Relaxed surfaces of SnTi11O24 (P-31m)

Miller indices refer to the conventional cell with roughly a = 9.9 Å, c = 4.4 Å. A slab's termination, or an adsorbate's site, needn't be the most stable one. Unless it was free, the lattice is the bulk crystal's, which may come from another functional.

A (20-21) slab (96 O, 4 Sn and 44 Ti atoms), relaxed in r2SCAN:
144
Lattice="9.8821 0 0 4.9411 12.33 0 0 0 27.3935" pbc="T T F"
O 3.483 0.338 7.322
O 4.053 2.924 7.706
O 11.404 9.088 7.918
O 8.931 2.929 7.959
Ti 4.839 1.344 8.107
O 3.423 5.455 8.229
O 8.265 5.456 8.331
O 5.861 11.632 8.272
O 10.774 11.751 8.265
O 6.64 1.852 8.518
O 4.164 8.065 8.607
O 1.694 2.01 8.745
Ti 2.753 3.802 8.674
Ti 7.512 3.877 8.74
Ti 10.033 10.022 8.722
Ti 2.468 0.132 8.769
O 9.018 8.175 8.812
O 8.187 10.543 9.039
O 10.818 4.479 9.103
Ti 4.717 6.382 9.102
O 13.157 10.781 9.211
Ti 7.249 0.188 9.256
O 5.759 4.675 9.311
Sn 9.815 6.303 9.289
Ti 12.584 8.891 9.268
Ti 9.937 2.635 9.378
O 9.034 0.858 9.645
O 4.129 0.958 9.74
Ti 7.489 8.914 9.754
Ti 4.958 11.483 9.806
O 11.59 7.175 9.882
O 6.602 7.251 9.927
O 8.279 3.499 10.33
O 10.729 9.785 10.341
O 3.327 3.621 10.417
O 5.746 9.756 10.376
O 6.57 12.259 10.713
O 4.132 6.124 10.793
O 6.591 0.11 10.934
Ti 5.015 4.347 11.064
O 8.979 6.17 11.106
O 13.21 8.668 11.256
O 5.812 2.668 11.362
O 10.762 2.655 11.445
O 8.188 8.73 11.393
Ti 4.857 0.877 11.637
Ti 7.183 6.876 11.733
Ti 12.335 7.055 11.672
O 13.987 11.275 11.777
O 6.577 5.11 11.863
O 8.988 11.465 11.871
O 11.52 5.272 12.002
Ti 4.863 9.587 12.027
Ti 7.462 3.311 12.18
Ti 2.405 3.519 12.169
Sn 9.91 9.604 12.247
O 3.272 1.543 12.292
O 8.264 1.666 12.422
O 10.742 7.696 12.432
Ti 7.211 12.186 12.422
O 5.727 7.846 12.48
Ti 12.476 12.059 12.692
O 4.132 4.165 12.816
Ti 9.821 5.882 12.831
O 9.046 4.124 12.902
O 11.622 10.45 12.999
O 6.54 10.455 12.98
Ti 9.949 2.326 13.123
O 5.799 0.634 13.304
O 8.197 6.722 13.432
O 0.812 0.655 13.497
O 3.281 6.855 13.526
O 1.66 3.179 13.868
O 4.129 9.379 13.897
O 6.627 3.312 13.962
O 9.025 9.4 14.09
Ti 4.874 7.708 14.271
O 8.143 11.914 14.394
O 13.224 11.91 14.414
O 5.778 5.91 14.492
Ti 5.002 4.152 14.562
O 10.691 5.869 14.577
Ti 7.289 10.305 14.701
O 9.096 2.188 14.914
O 4.082 2.338 14.962
O 6.559 8.368 14.972
Ti 12.553 10.178 14.971
Sn 4.914 0.43 15.146
O 11.551 8.491 15.102
Ti 12.418 6.515 15.224
Ti 7.362 6.723 15.214
Ti 9.96 0.448 15.366
O 3.303 4.762 15.392
O 8.246 4.924 15.531
O 10.776 10.899 15.523
O 5.777 11.089 15.617
Ti 2.489 2.979 15.722
Ti 7.64 3.158 15.661
Ti 9.967 9.158 15.757
O 4.061 7.379 15.949
O 6.635 1.304 16.001
O 9.012 7.366 16.032
O 1.614 1.367 16.137
O 5.844 3.864 16.287
Ti 9.809 5.687 16.329
O 8.232 9.924 16.459
O 10.691 3.91 16.601
O 13.194 10.106 16.68
O 9.077 0.278 17.018
O 11.496 6.413 16.977
O 4.094 0.249 17.053
O 6.544 6.535 17.064
O 8.222 2.783 17.467
O 3.233 2.859 17.512
Ti 7.334 1.12 17.64
Ti 4.924 10.882 17.587
O 10.695 9.076 17.653
O 5.789 9.176 17.748
Ti 4.886 7.399 18.015
Ti 2.239 1.143 18.126
Sn 5.008 3.731 18.105
O 9.064 5.359 18.082
Ti 7.575 9.846 18.138
O 6.608 11.583 18.182
Ti 10.106 3.652 18.292
O 4.005 5.556 18.291
O 11.578 11.821 18.355
O 5.805 1.86 18.582
O 3.247 8.024 18.648
Ti 12.355 9.902 18.624
Ti 4.79 0.013 18.672
Ti 7.312 6.158 18.654
Ti 12.07 6.233 18.719
O 10.659 1.969 18.786
O 8.183 8.183 18.876
O 6.558 4.579 19.062
O 8.99 10.613 19.129
O 13.903 10.732 19.122
O 11.4 4.579 19.164
Ti 9.985 8.691 19.286
O 5.892 7.105 19.434
O 3.419 0.946 19.475
O 10.77 7.111 19.688
O 11.34 9.696 20.071

A (10-10) slab (48 O, 2 Sn and 22 Ti atoms), relaxed in r2SCAN:
72
Lattice="4.4381 0 0 0 9.8821 0 0 0 31.8457" pbc="T T F"
O 0.525 1.019 7.213
O 3.248 4.03 7.325
Ti 4.305 2.642 7.823
O 1.218 8.409 8.643
O 3.147 6.536 8.72
Ti 0.18 9.859 8.703
Ti 2.46 4.871 8.826
O 3.265 1.629 8.897
O 1.177 3.354 8.869
Ti 2.163 7.477 9.934
O 1.171 5.822 10.105
O 3.467 9.049 10.104
O 1.006 0.802 10.151
O 3.329 4.051 10.193
Ti 2.162 2.309 10.341
O 3.275 6.656 11.632
O 1.231 8.273 11.609
Ti 4.384 9.726 11.605
O 3.209 1.585 11.668
O 1.199 3.23 11.685
Sn 0.056 4.969 11.675
O 1.037 0.803 13.02
Ti 2.255 7.433 12.978
O 3.425 9.078 13.044
Ti 2.237 2.353 13.225
O 3.27 4.075 13.16
O 1.21 5.815 13.155
Ti 0.104 0.03 14.482
O 3.429 1.64 14.533
O 1.249 3.293 14.537
O 3.245 6.61 14.501
O 1.047 8.248 14.501
Ti 2.276 4.902 14.592
Ti 4.415 7.395 15.796
O 1.067 0.851 15.895
O 3.44 9.05 15.891
Ti 4.415 2.454 16.05
O 3.44 4.109 15.954
O 1.067 5.792 15.951
O 3.245 1.669 17.345
O 1.047 3.307 17.345
O 3.429 6.581 17.313
O 1.249 8.234 17.309
Ti 2.276 9.843 17.254
Ti 0.104 4.971 17.363
Ti 2.237 7.294 18.62
O 1.21 0.874 18.69
O 3.27 9.016 18.686
O 3.425 4.137 18.802
O 1.037 5.744 18.825
Ti 2.255 2.492 18.868
Sn 0.056 0.028 20.17
O 3.275 1.715 20.214
O 1.231 3.332 20.237
Ti 4.384 4.785 20.24
O 3.209 6.527 20.177
O 1.199 8.171 20.16
Ti 2.162 7.25 21.504
O 1.171 0.881 21.74
O 3.467 4.108 21.742
O 1.006 5.743 21.695
O 3.329 8.992 21.652
Ti 2.163 2.536 21.912
O 3.265 6.57 22.948
O 1.177 8.295 22.976
Ti 2.46 9.812 23.019
O 3.147 1.595 23.125
Ti 0.18 4.918 23.143
O 1.218 3.468 23.203
Ti 4.305 7.583 24.023
O 3.248 8.971 24.521
O 0.525 5.96 24.633

A (11-20) slab (72 O, 3 Sn and 33 Ti atoms), relaxed in r2SCAN with the first 36 atoms held:
108
Lattice="4.4381 0 0 0 17.1164 0 0 0 28.7711" pbc="T T F"
O 1.221 2.878 12.335
O 1.03 5.684 12.316
O 1.221 8.558 12.291
O 1.03 11.432 12.316
O 1.221 14.238 12.335
O 1.189 0 12.404
Ti 0 4.279 13.144
Ti 2.219 7.091 13.073
Ti 2.219 10.026 13.073
Ti 0 12.837 13.144
Ti 2.219 1.468 13.216
Ti 2.219 15.649 13.216
O 3.249 8.558 13.884
O 3.217 0 13.997
O 3.408 2.874 13.972
O 3.217 5.68 13.953
O 3.217 11.437 13.953
O 3.408 14.242 13.972
O 1.189 7.059 14.749
O 1.189 10.057 14.749
O 1.03 1.42 14.812
O 1.03 4.264 14.775
O 1.03 12.852 14.775
O 1.03 15.697 14.812
Ti 0 0 15.615
Ti 0 2.853 15.615
Ti 2.219 5.623 15.615
Sn 0 8.558 15.615
Ti 2.219 11.493 15.615
Ti 0 14.264 15.615
O 3.408 1.42 16.417
O 3.408 15.697 16.417
O 3.408 4.264 16.454
O 3.249 7.059 16.48
O 3.249 10.057 16.48
O 3.408 12.852 16.454
O 1.574 0 7.237
O 1.057 2.818 7.375
O 1.665 8.558 7.414
O 1.057 14.298 7.375
O 1.234 5.685 7.467
O 1.234 11.431 7.467
Ti 2.066 1.456 8.233
Ti 0.327 4.252 8.171
Ti 0.327 12.864 8.171
Ti 2.066 15.66 8.233
Ti 2.116 7.047 8.377
Ti 2.116 10.07 8.377
O 3.32 0 8.959
O 3.223 2.857 9.007
O 3.476 5.685 8.964
O 3.476 11.431 8.964
O 3.223 14.259 9.007
O 3.337 8.558 9.143
O 1.174 1.475 9.835
O 1.082 4.287 9.836
O 1.082 12.829 9.836
O 1.174 15.641 9.835
O 1.074 7.132 9.892
O 1.074 9.984 9.892
Ti 4.377 5.697 10.63
Ti 4.377 11.42 10.63
Sn 4.401 0 10.689
Ti 2.332 2.944 10.666
Ti 4.363 8.558 10.657
Ti 2.332 14.172 10.666
O 3.414 4.294 11.491
O 3.412 7.109 11.464
O 3.412 10.008 11.464
O 3.414 12.822 11.491
O 3.263 1.506 11.554
O 3.263 15.61 11.554
O 1.181 0 17.224
O 1.04 2.88 17.264
O 1.211 5.666 17.301
O 1.211 11.45 17.301
O 1.04 14.237 17.264
O 1.178 8.558 17.367
Ti 2.183 1.481 17.949
Ti 2.183 15.636 17.949
Ti 0.105 4.328 18.129
Ti 0.105 12.788 18.129
Ti 2.14 7.087 18.218
Ti 2.14 10.03 18.218
O 3.254 0 18.658
O 3.245 2.848 18.869
O 3.245 8.558 18.95
O 3.245 14.268 18.869
O 3.388 5.683 18.965
O 3.388 11.433 18.965
O 1.265 1.453 19.699
O 1.265 15.663 19.699
O 0.923 4.265 19.807
O 1.127 7.11 19.754
O 1.127 10.006 19.754
O 0.923 12.851 19.807
Sn 4.371 0 20.303
Ti 4.374 8.558 20.424
Ti 2.505 2.82 20.529
Ti 2.505 14.296 20.529
Ti 4.173 5.606 20.636
Ti 4.173 11.511 20.636
O 3.467 1.503 21.3
O 3.467 15.613 21.3
O 3.124 4.326 21.408
O 3.124 12.79 21.408
O 3.82 7.156 21.506
O 3.82 9.96 21.506

A (21-30) slab (96 O, 4 Sn and 44 Ti atoms), relaxed in r2SCAN with the first 66 atoms held:
144
Lattice="4.4381 0 0 0 26.1457 0 0 0 28.7529" pbc="T T F"
Ti 2.219 19.636 11.612
O 1.03 2.176 11.712
Ti 2.219 6.455 11.706
O 3.249 10.973 11.718
O 1.03 15.23 11.69
O 3.408 23.947 11.699
Ti 0 3.735 12.229
O 1.221 12.478 12.239
Ti 2.219 16.754 12.167
O 3.217 21.188 12.21
O 1.03 25.534 12.249
O 3.249 8.03 12.284
O 3.249 18.348 12.686
O 1.03 22.733 12.75
Ti 0 0.934 12.768
O 3.408 5.28 12.787
Ti 0 14.007 12.768
O 1.189 9.665 12.851
O 3.408 2.48 13.288
O 1.221 6.825 13.327
O 3.217 15.535 13.298
O 1.189 19.984 13.253
Ti 0 24.278 13.308
Ti 2.219 11.259 13.37
O 1.03 4.066 13.838
O 3.408 12.783 13.847
O 1.189 17.04 13.819
Ti 2.219 21.558 13.831
O 3.408 25.837 13.825
Ti 2.219 8.377 13.925
O 1.221 1.239 14.357
Ti 0 5.603 14.386
O 3.217 9.966 14.415
O 1.03 14.3 14.373
Sn 0 18.675 14.386
O 3.408 23.051 14.399
Ti 2.219 2.828 14.847
O 3.408 7.139 14.933
O 1.03 11.514 14.947
Ti 2.219 15.793 14.941
O 1.03 24.568 14.924
O 3.249 20.311 14.952
O 3.217 4.38 15.445
Ti 2.219 26.092 15.402
O 1.03 8.726 15.483
Ti 0 13.073 15.464
O 3.249 17.367 15.519
O 1.221 21.816 15.474
O 3.249 1.541 15.921
O 1.03 5.925 15.984
Ti 0 10.272 16.003
O 3.408 14.618 16.022
Ti 0 23.344 16.003
O 1.189 19.003 16.085
O 1.189 3.176 16.488
Ti 0 7.47 16.542
O 3.408 11.817 16.523
O 3.217 24.873 16.533
O 1.221 16.163 16.562
Ti 2.219 20.597 16.605
O 1.189 0.232 17.054
Ti 2.219 4.75 17.066
O 3.408 9.029 17.06
O 1.03 13.404 17.073
O 3.408 22.121 17.082
Ti 2.219 17.715 17.159
O 1.001 24.638 7.468
O 1.584 8.696 7.79
O 1.182 21.772 7.907
O 0.548 18.96 8.345
O 3.298 1.495 8.392
O 0.863 5.97 8.378
Sn 4.401 26.028 8.379
Ti 1.87 23.335 8.567
Ti 2.282 10.134 8.758
O 3.093 11.734 8.919
O 0.594 16.261 8.89
Ti 0.163 20.614 8.923
O 1.174 3.247 9.023
Ti 1.924 7.337 8.976
O 3.134 24.746 9.141
Ti 0.169 4.727 9.53
O 1.191 13.529 9.547
O 3.405 22.093 9.489
O 3.339 8.912 9.566
Ti 4.427 17.809 9.71
O 1.253 0.4 9.752
Ti 2.276 2.091 9.878
O 3.115 6.163 9.994
Ti 0.189 14.936 10.049
O 1.134 10.602 10.071
O 3.253 19.346 10.068
O 1.104 23.668 10.134
O 3.421 3.494 10.55
Ti 2.261 12.374 10.494
O 1.125 7.705 10.604
O 3.268 16.504 10.614
O 0.996 20.866 10.558
Ti 2.283 25.281 10.844
O 1.02 4.997 11.122
O 3.451 13.743 11.099
Ti 4.303 22.364 11.127
O 3.282 0.626 11.173
O 1.142 18.069 11.155
Sn 4.404 9.384 11.253
Ti 0.085 14.917 17.532
Sn 0.071 1.866 17.617
O 3.375 6.229 17.612
O 1.152 10.524 17.607
O 3.278 19.268 17.58
O 1.005 23.644 17.642
Ti 2.11 25.024 18.074
O 3.304 3.495 18.155
O 0.966 7.725 18.196
O 3.376 16.475 18.241
Ti 2.21 11.974 18.268
O 1.129 20.858 18.256
Ti 2.339 9.112 18.552
O 3.324 13.708 18.551
O 1.273 5.006 18.723
O 1.143 18.005 18.694
O 3.332 0.595 18.754
Ti 4.391 19.5 19.045
Ti 0.001 22.306 18.96
O 3.043 10.662 19.198
O 1.026 15.355 19.217
O 3.27 23.97 19.161
O 1.163 2.242 19.315
Ti 4.187 6.478 19.259
Ti 2.407 3.799 19.746
O 3.214 7.942 19.715
O 3.546 20.991 19.742
O 1.188 25.679 19.704
Ti 4.219 16.742 19.847
O 1.506 12.687 19.876
Ti 2.325 14.291 19.92
Ti 2.423 0.974 20.287
O 3.475 5.224 20.341
O 3.832 18.382 20.437
O 0.665 23.07 20.543
Ti 4.307 24.695 20.481
O 3.357 15.492 20.903
O 2.936 2.554 21.001
O 3.245 25.842 21.422

A (10-11) slab (72 O, 3 Sn and 33 Ti atoms), relaxed in r2SCAN with the first 42 atoms held:
108
Lattice="9.8821 0 0 4.9411 9.6405 0 0 0 27.021" pbc="T T F"
O 5.744 2.352 11.27
O 11.544 7.204 11.29
Ti 4.941 4.086 11.531
Sn 9.882 4.086 11.531
O 8.22 0.969 11.772
O 4.138 5.82 11.791
O 3.299 1.061 11.94
O 9.017 5.964 11.896
Ti 9.882 7.714 12.15
O 6.558 4.648 12.615
O 11.613 4.633 12.586
O 5.781 9.441 12.594
O 10.722 9.467 12.58
Ti 4.941 1.554 12.844
Ti 7.34 6.411 12.825
Ti 12.424 6.411 12.825
O 4.138 3.3 13.098
O 8.22 8.122 13.062
O 13.181 8.207 13.234
O 9.017 3.303 13.276
Ti 2.471 0.288 13.501
Ti 7.412 0.288 13.501
O 10.747 6.913 13.726
O 6.584 2.009 13.768
O 1.662 2.093 13.94
O 5.744 6.916 13.903
Ti 2.542 3.805 14.176
Ti 7.34 3.805 14.176
Ti 4.941 8.662 14.157
O 9.042 0.748 14.422
O 4.101 0.775 14.408
O 3.324 5.567 14.387
O 8.152 5.582 14.415
Ti 9.882 2.502 14.852
O 10.747 4.252 15.105
O 6.584 9.155 15.062
O 5.744 4.395 15.21
O 11.544 9.247 15.23
Ti 4.941 6.129 15.471
Sn 9.882 6.129 15.471
O 8.22 3.012 15.712
O 4.138 7.864 15.731
O 11.393 5.032 7.367
O 8.239 5.41 7.76
O 8.405 8.52 8.001
Ti 10.128 5.888 8.207
O 10.892 7.522 8.387
O 2.054 2.632 8.579
O 6.822 2.661 8.556
O 5.892 7.258 8.638
Ti 2.403 4.32 8.922
Ti 9.787 9.192 8.978
Ti 7.237 4.266 9.102
O 8.295 6.043 9.118
O 4.219 1.211 9.24
O 3.304 6.193 9.179
O 8.993 1.186 9.413
Ti 7.304 8.052 9.402
O 11.623 9.565 9.56
Ti 12.348 7.77 9.725
O 10.69 4.905 9.754
O 1.681 0.084 9.925
O 5.661 4.815 9.863
Ti 7.4 1.622 10.084
Ti 2.732 1.771 10.112
Ti 5.016 6.67 10.14
O 3.354 3.593 10.439
O 9.127 8.327 10.444
O 13.97 8.333 10.378
O 8.203 3.567 10.469
Ti 9.907 0.616 10.902
O 10.756 2.276 11.111
O 6.616 7.079 11.082
O 9.01 7.997 15.833
O 3.297 3.13 15.854
Ti 4.888 0.169 16.126
O 11.583 6.665 16.45
O 10.606 1.896 16.578
O 6.49 6.678 16.631
O 5.818 1.855 16.661
Ti 7.337 8.336 16.73
Ti 12.446 8.658 16.749
Ti 4.841 3.566 16.924
O 3.286 0.506 17.045
O 4.138 5.391 17.103
O 9.007 5.325 17.154
Ti 7.509 2.485 17.309
O 8.154 0.642 17.391
Ti 2.416 2.262 17.471
O 10.756 8.931 17.613
O 5.692 8.991 17.751
O 6.578 4.036 17.851
O 11.527 4.143 17.935
Ti 12.296 5.831 17.86
O 3.961 2.914 18.311
Ti 7.154 5.884 18.446
O 8.088 7.63 18.357
O 13.07 7.572 18.376
Ti 9.918 1.095 18.466
O 8.946 2.789 18.569
Ti 9.742 4.632 18.616
O 1.607 1.678 19.026
Ti 4.846 8.028 19.036
O 10.83 6.194 19.094
Sn 9.885 8.105 19.402
O 5.814 6.538 19.488
O 8.353 5.241 19.653
O 14.409 9.574 19.88
